Relaxed surfaces of FeMn2B2 (Cmmm)

Miller indices refer to the conventional cell with roughly a = 2.9 Å, b = 10.1 Å, c = 2.9 Å. A slab's termination, or an adsorbate's site, needn't be the most stable one. Unless it was free, the lattice is the bulk crystal's, which may come from another functional.

A (041) slab (12 B, 6 Fe and 12 Mn atoms, net moment 44.8 μB), relaxed in r2SCAN:
30
Lattice="2.9259 0 0 -1.463 7.8855 0 0 0 24.8328" pbc="T T F"
B 0 5.785 7.229
Mn 0 3.556 7.387
Fe 1.463 1.467 7.469
Mn 1.463 7.247 7.62
B 1.463 5.095 7.724
B 0 7.883 9.105
Mn 0 5.683 9.391
Fe 1.463 3.615 9.46
Mn 0 1.517 9.568
B 1.463 7.206 9.844
B 1.463 2.144 11.053
Mn 0 7.835 11.315
Fe 1.463 5.745 11.449
Mn 0 3.661 11.563
B 0 1.474 11.79
B 1.463 4.271 13.043
Mn 1.463 2.084 13.27
Fe 0 0 13.384
Mn 0 5.795 13.518
B 0 3.601 13.779
B 1.463 6.424 14.988
Mn 1.463 4.228 15.265
Mn 1.463 0.062 15.442
Fe 0 2.129 15.373
B 0 5.748 15.728
B 0 0.65 17.109
Mn 1.463 6.384 17.213
Mn 1.463 2.189 17.446
Fe 0 4.278 17.364
B 0 7.846 17.603

A (151) slab (14 B, 7 Fe and 14 Mn atoms, net moment 52.5 μB), relaxed in r2SCAN:
35
Lattice="4.1233 0 0 1.0674 7.4151 0 0 0 24.0532" pbc="T T F"
Mn 4.121 5.392 7.176
Fe 4.175 2.783 7.635
B 2.085 5.947 7.581
B 3.127 7.303 7.573
Mn 4.077 0.299 8.068
Mn 2.1 4.036 8.598
Fe 2.045 1.499 8.908
B 4.159 4.437 9.103
B 1.079 5.87 9.068
Mn 3.132 6.365 9.543
Mn 4.128 2.509 10.089
B 2.07 2.995 10.546
B 3.112 4.426 10.523
Fe 4.115 0.007 10.568
Mn 1.055 4.909 10.997
Mn 2.055 1.085 11.587
B 1.043 2.988 11.991
Fe 3.114 5.982 12.027
B 4.119 1.561 12.062
Mn 3.107 3.464 12.466
Mn 1.05 7.055 13.057
B 2.05 0.123 13.53
B 3.092 1.555 13.507
Fe 1.046 4.542 13.485
Mn 1.034 2.04 13.964
Mn 3.097 5.599 14.51
B 1.003 0.112 14.95
B 1.026 6.094 14.985
Fe 3.117 3.05 15.145
Mn 3.062 0.513 15.455
Mn 1.084 4.25 15.985
Fe 0.987 1.767 16.418
B 3.102 4.661 16.481
B 4.143 6.018 16.472
Mn 2.107 6.572 16.877

A (010) slab (4 B, 2 Fe and 4 Mn atoms, net moment 15.9 μB), relaxed in r2SCAN with the first 4 atoms held:
10
Lattice="2.9052 0 0 0 2.9259 0 0 0 23.4429" pbc="T T F"
Mn 1.453 1.463 9.473
Fe 0 0 10.972
Mn 1.453 1.463 12.471
B 0 0 13.14
Mn 1.453 0 7.122
B 0 1.463 7.801
B 0 0 8.803
B 0 1.463 14.125
Mn 1.453 0 14.83
Fe 0 1.463 16.351

A (131) slab (12 B, 6 Fe and 12 Mn atoms, net moment 44.2 μB), relaxed in r2SCAN with the first 12 atoms held:
30
Lattice="4.1233 0 0 -1.0089 6.163 0 0 0 24.2846" pbc="T T F"
B 2.047 0.841 10.011
Fe 3.085 4.094 10.707
B 1.009 1.184 11.402
Mn 1.024 5.391 11.459
Mn 3.071 1.763 11.738
B 3.085 5.97 11.795
Fe 1.009 3.06 12.49
B 3.056 0.149 13.185
Mn 3.071 4.357 13.242
Mn 0.994 0.728 13.521
B 1.009 4.936 13.578
Fe 3.056 2.025 14.273
Fe 3.114 6.117 7.294
Mn 2.028 1.378 7.899
B 1.031 3.289 7.851
B -0.02 1.933 8.106
Mn 3.055 3.781 8.211
Fe 1.008 5.15 8.767
B 3.102 2.216 9.628
Mn -0.018 0.281 9.667
Mn 1.021 2.816 9.963
Mn 0.993 3.312 15.001
B -0.032 5.295 14.978
B 3.047 3.903 15.362
Mn 2.029 5.849 15.37
Fe 0.997 1.058 16.019
Mn 3.085 2.296 16.832
B 2.028 4.165 16.784
B 0.983 2.863 17.114
Mn -0.006 4.829 17.096

A (051) slab (24 B, 12 Fe and 24 Mn atoms, net moment 91.6 μB), relaxed in r2SCAN with the first 23 atoms held:
60
Lattice="2.9259 0 0 0 18.0192 0 0 0 24.5651" pbc="T T F"
Fe 0 13.335 10.549
B 0 16.96 10.52
B 0 9.71 10.578
Mn 1.463 11.277 10.898
Mn 0 7.555 11.059
B 1.463 1.871 11.438
Fe 1.463 5.496 11.408
B 1.463 9.122 11.379
Mn 0 3.438 11.758
Mn 1.463 17.735 11.919
B 0 1.283 12.239
B 0 12.052 12.297
Fe 0 15.677 12.268
Mn 1.463 13.619 12.617
Mn 0 9.897 12.778
Fe 1.463 7.839 13.128
B 1.463 11.464 13.098
B 1.463 4.213 13.157
Mn 0 5.78 13.477
Mn 1.463 2.058 13.638
Fe 0 0 13.987
B 0 3.625 13.958
B 0 14.394 14.016
B 0 5.042 7.195
Mn 1.463 6.573 7.416
Mn 0 2.87 7.621
B 1.463 4.431 7.776
Fe 1.463 0.804 7.931
B 1.463 15.247 8.081
Mn 0 16.747 8.308
Mn 1.463 13.053 8.488
B 0 14.62 8.655
B 0 7.363 8.848
Fe 0 10.991 8.79
Mn 1.463 8.926 9.181
Mn 0 5.206 9.357
B 1.463 6.772 9.645
Fe 1.463 3.16 9.68
B 1.463 17.547 9.715
Mn 0 1.093 10.018
Mn 1.463 15.388 10.239
Mn 1.463 15.969 14.298
Mn 0 12.24 14.525
B 1.463 13.81 14.825
B 1.463 6.554 14.879
Fe 1.463 10.155 14.866
Mn 0 8.099 15.189
Mn 1.463 4.421 15.325
B 0 5.947 15.673
Fe 0 2.38 15.763
B 0 16.75 15.865
Mn 1.463 0.304 16.101
Mn 0 14.621 16.235
B 1.463 16.125 16.453
Fe 1.463 12.506 16.595
B 1.463 8.847 16.766
Mn 0 10.42 16.94
Mn 1.463 6.687 17.154
Fe 0 4.454 17.278
B 0 8.218 17.335

A (152) slab (20 B, 10 Fe and 20 Mn atoms, net moment 74.2 μB), relaxed in r2SCAN:
50
Lattice="6.2451 0 0 -0.0193 6.5333 0 0 0 24.7272" pbc="T T F"
Mn 1.201 0.572 7.182
Fe 2.638 2.78 7.44
B 0.194 5.172 7.398
B 5.351 6.469 7.41
Mn 4.375 4.666 7.621
B 5.728 1.323 8.314
Mn 0.347 3.281 8.275
B 4.559 2.628 8.395
Fe 1.996 5.125 8.47
Mn 3.671 0.614 8.599
Mn 5.983 5.873 9.431
Fe 1.348 1.307 9.579
B 5.054 3.905 9.583
B 3.855 5.219 9.616
Mn 2.982 3.251 9.805
Mn 5.288 1.935 10.435
B 3.2 1.303 10.695
Fe 0.665 3.912 10.718
B 4.368 6.53 10.672
Mn 2.282 5.888 10.929
Mn 4.606 4.571 11.591
Fe 6.239 0.008 11.825
B 3.709 2.607 11.785
B 2.522 3.92 11.824
Mn 1.617 1.959 12.038
Mn 3.943 0.66 12.69
B 1.851 0.012 12.942
Fe 5.565 2.611 12.902
B 3.019 5.232 12.903
Mn 0.935 4.581 13.136
Mn 3.258 3.264 13.799
B 2.359 1.316 14.033
Fe 4.876 5.24 14.009
B 1.172 2.622 14.055
Mn 0.272 0.684 14.292
Mn 2.559 5.901 14.922
Fe 4.212 1.312 15.148
B 1.685 3.933 15.111
B 0.487 5.247 15.144
Mn 5.802 3.279 15.296
Mn 1.889 2.005 16.128
Fe 3.544 4.027 16.257
B 0.981 6.524 16.333
B 6.077 1.296 16.413
Mn 5.193 5.871 16.452
Mn 1.165 4.486 17.107
B 0.189 2.683 17.317
B 5.346 3.98 17.329
Fe 2.902 6.372 17.287
Mn 4.359 2.046 17.545

A (031) slab (20 B, 10 Fe and 20 Mn atoms, net moment 75.7 μB), relaxed in r2SCAN with the first 18 atoms held:
50
Lattice="2.9259 0 0 0 13.7711 0 0 0 25.3509" pbc="T T F"
Mn 0 11.724 10.69
B 0 0.16 10.762
B 1.463 13.161 11.391
Mn 1.463 1.597 11.463
Fe 0 3.677 11.639
Mn 1.463 5.758 11.814
B 1.463 7.965 11.887
B 0 7.195 12.516
Mn 0 9.402 12.588
Fe 1.463 11.482 12.763
Mn 0 13.563 12.939
B 0 1.998 13.011
B 1.463 1.229 13.64
Mn 1.463 3.436 13.712
Fe 0 5.516 13.888
Mn 1.463 7.596 14.064
B 1.463 9.803 14.136
B 0 9.034 14.765
Fe 0 13.744 7.243
Mn 1.463 2.09 7.265
B 1.463 4.32 7.471
B 0 3.564 7.872
Mn 0 5.709 8.071
Fe 1.463 7.813 8.224
Mn 0 9.899 8.43
B 0 12.102 8.552
B 1.463 11.347 9.064
Mn 1.463 13.521 9.203
Fe 0 1.843 9.37
Mn 1.463 3.899 9.591
B 1.463 6.123 9.636
B 0 5.348 10.267
Mn 0 7.562 10.319
Fe 1.463 9.651 10.505
Mn 0 11.242 14.818
Fe 1.463 13.315 15.024
Mn 0 1.639 15.215
B 0 3.847 15.264
B 1.463 3.079 15.901
Mn 1.463 5.283 15.915
Fe 0 7.314 16.085
Mn 1.463 9.429 16.407
B 1.463 11.61 16.533
B 0 10.872 16.933
Mn 0 13.085 17.085
Fe 1.463 1.397 17.305
Mn 0 3.523 17.481
B 0 5.684 17.634
B 1.463 4.941 18.053
Mn 1.463 7.227 18.132

A (192) slab (24 B, 12 Fe and 24 Mn atoms, net moment 90.4 μB), relaxed in r2SCAN:
60
Lattice="6.5333 0 0 -1.2735 7.9184 0 0 0 24.3264" pbc="T T F"
Mn 4.552 6.325 7.189
B 2.705 7.306 7.251
Fe 4.051 3.749 7.411
B 5.252 0.466 7.525
Mn 3.28 1.383 7.611
Mn 2.014 5.376 7.957
Fe 1.268 2.887 8.148
B 0.002 6.3 8.079
B 1.299 7.411 8.214
Mn 0.617 0.41 8.441
Mn -0.615 4.451 8.919
Fe 5.284 1.973 8.984
B 3.955 5.305 8.971
B 5.257 6.478 9.287
Mn 3.295 7.399 9.371
Mn 3.278 3.409 9.746
B 1.334 4.355 9.808
Fe 2.601 0.953 9.976
B 2.64 5.497 10.127
Mn 0.695 6.444 10.18
Mn 0.661 2.456 10.621
B 5.245 3.382 10.681
Fe 6.529 0.008 10.872
B 0.027 4.533 11
Mn 4.606 5.461 11.071
Mn 4.573 1.499 11.521
B 2.617 2.417 11.574
Fe 2.633 6.948 11.742
B 3.934 3.564 11.864
Mn 1.98 4.495 11.927
Mn 1.951 0.537 12.399
B -0.003 1.468 12.462
Fe 0.025 6.002 12.584
B 1.314 2.615 12.752
Mn 5.892 3.533 12.805
B 3.904 0.499 13.326
Mn 4.584 7.49 13.255
Fe 3.935 5.024 13.455
B 5.219 1.651 13.645
Mn 3.27 2.576 13.705
Mn 1.963 6.506 14.146
B 0.017 7.453 14.2
Fe 1.33 4.079 14.351
B 2.597 0.677 14.519
Mn 0.653 1.623 14.58
Mn -0.637 5.552 14.955
B 3.934 6.472 15.039
Fe 5.181 3.059 15.342
Mn 4.546 0.581 15.407
B 5.236 7.645 15.355
Mn 3.314 4.622 15.885
B 1.358 5.54 16.113
Fe 2.663 2.145 16.179
B 2.656 6.651 16.248
Mn 0.644 7.575 16.369
Mn 0.651 3.649 16.716
B 5.212 4.566 16.801
Fe -0.12 1.283 16.916
B -0.047 5.645 17.075
Mn 4.639 6.626 17.137

A (061) slab (28 B, 14 Fe and 28 Mn atoms, net moment 106.4 μB), relaxed in r2SCAN:
70
Lattice="2.9259 0 0 0 20.4337 0 0 0 24.8915" pbc="T T F"
Fe 0 0.251 7.324
B 1.463 6.591 7.487
Mn 0 8.139 7.575
B 0 16.936 7.568
Mn 1.463 18.475 7.627
Mn 1.463 4.446 8.034
B 0 6.032 8.128
Mn 0 14.777 8.139
B 1.463 16.357 8.187
Fe 0 2.425 8.637
Fe 1.463 12.726 8.598
B 1.463 9.066 8.931
Mn 0 10.666 9.137
B 0 19.327 9.051
Mn 1.463 0.434 9.269
Mn 1.463 6.947 9.622
Mn 0 17.228 9.7
B 0 8.547 9.774
B 1.463 18.789 9.891
Fe 0 4.922 10.11
Fe 1.463 15.213 10.174
B 1.463 11.579 10.477
B 0 1.339 10.56
Mn 1.463 2.92 10.711
Mn 0 13.162 10.66
Mn 1.463 9.452 11.116
Mn 0 19.673 11.239
B 0 11.051 11.322
B 1.463 0.833 11.417
Fe 0 7.425 11.633
Fe 1.463 17.653 11.736
B 0 3.82 12.013
B 1.463 14.048 12.024
Mn 1.463 5.409 12.165
Mn 0 15.633 12.229
Mn 0 1.723 12.727
Mn 1.463 11.933 12.662
B 1.463 3.312 12.879
B 0 13.517 12.867
Fe 0 9.913 13.155
Fe 1.463 20.141 13.259
B 0 6.299 13.475
B 1.463 16.514 13.569
Mn 1.463 7.892 13.652
Mn 0 18.114 13.775
Mn 0 4.212 14.18
Mn 1.463 14.403 14.231
B 1.463 5.793 14.332
B 0 15.986 14.415
Fe 0 12.352 14.718
Fe 1.463 2.21 14.781
B 0 8.776 15
B 1.463 19.019 15.117
Mn 1.463 10.338 15.192
Mn 0 0.185 15.27
Mn 0 6.698 15.622
B 1.463 8.238 15.84
Mn 1.463 16.9 15.754
B 0 18.499 15.96
Fe 1.463 4.707 16.255
Fe 0 14.839 16.294
B 0 11.209 16.704
B 1.463 1.1 16.764
Mn 1.463 12.788 16.753
Mn 0 2.686 16.858
Mn 0 9.091 17.265
B 1.463 10.63 17.324
Mn 1.463 19.427 17.316
B 0 0.541 17.405
Fe 1.463 6.881 17.568

A (150) slab (12 B, 6 Fe and 12 Mn atoms, net moment 45 μB), relaxed in r2SCAN:
30
Lattice="2.9052 0 0 0 9.0513 0 0 0 23.5964" pbc="T T F"
Mn 1.453 4.896 7.112
B 0 3.407 7.497
Fe 0 7.057 7.456
B 0 1.731 7.563
Mn 1.453 0.169 7.834
Mn 1.453 2.679 8.841
B 0 1.097 9.209
Fe 0 4.729 9.226
B 0 8.377 9.229
Mn 1.453 6.798 9.55
Mn 1.453 0.315 10.581
B 0 7.778 10.9
Fe 0 2.362 10.951
B 0 6.004 10.961
Mn 1.453 4.428 11.3
Mn 1.453 6.988 12.297
Fe 0 0.003 12.645
B 0 5.412 12.636
B 0 3.638 12.696
Mn 1.453 2.05 13.016
Mn 1.453 4.618 14.046
B 0 1.267 14.388
B 0 3.039 14.368
Fe 0 6.687 14.371
Mn 1.453 8.737 14.756
Mn 1.453 2.196 15.762
B 0 0.634 16.033
Fe 0 4.359 16.14
B 0 8.009 16.1
Mn 1.453 6.519 16.485

A (130) slab (10 B, 5 Fe and 10 Mn atoms, net moment 35.4 μB), relaxed in r2SCAN:
25
Lattice="2.9052 0 0 0 6.9052 0 0 0 25.0767" pbc="T T F"
B 0 0.478 7.267
Mn 1.453 5.919 7.818
Fe 0 3.697 7.949
Mn 1.453 1.601 8.22
B 0 0.214 8.982
B 0 5.39 9.374
Mn 1.453 3.94 10.07
Fe 0 1.864 10.311
Mn 1.453 6.676 10.468
B 0 5.22 11.144
B 0 3.531 11.654
Mn 1.453 2.093 12.382
Fe 0 0 12.538
Mn 1.453 4.812 12.694
B 0 3.375 13.423
B 0 1.685 13.933
Mn 1.453 0.229 14.609
Fe 0 5.041 14.765
Mn 1.453 2.965 15.006
B 0 1.516 15.703
B 0 6.691 16.095
Mn 1.453 5.305 16.857
Fe 0 3.208 17.128
Mn 1.453 0.986 17.259
B 0 6.427 17.81
